Relaxed crystal structures

LaPtGe (P63/mmc), relaxed in PBE:
{"group": "P6_3/mmc", "cell": {"a": 4.368, "c": 8.436}, "sites": [["La", "2a", 0, 0, 0], ["Pt", "2c", "1/3", "2/3", 0.25], ["Ge", "2d", "1/3", "2/3", 0.75]]}

LaPdGe (P63/mmc), relaxed in PBE:
{"group": "P6_3/mmc", "cell": {"a": 4.378, "c": 8.436}, "sites": [["La", "2a", 0, 0, 0], ["Pd", "2c", "1/3", "2/3", 0.25], ["Ge", "2d", "1/3", "2/3", 0.75]]}

SrPtGe (P63/mmc), relaxed in PBE:
{"group": "P6_3/mmc", "cell": {"a": 4.306, "c": 9.195}, "sites": [["Sr", "2a", 0, 0, 0], ["Pt", "2c", "1/3", "2/3", 0.25], ["Ge", "2d", "1/3", "2/3", 0.75]]}
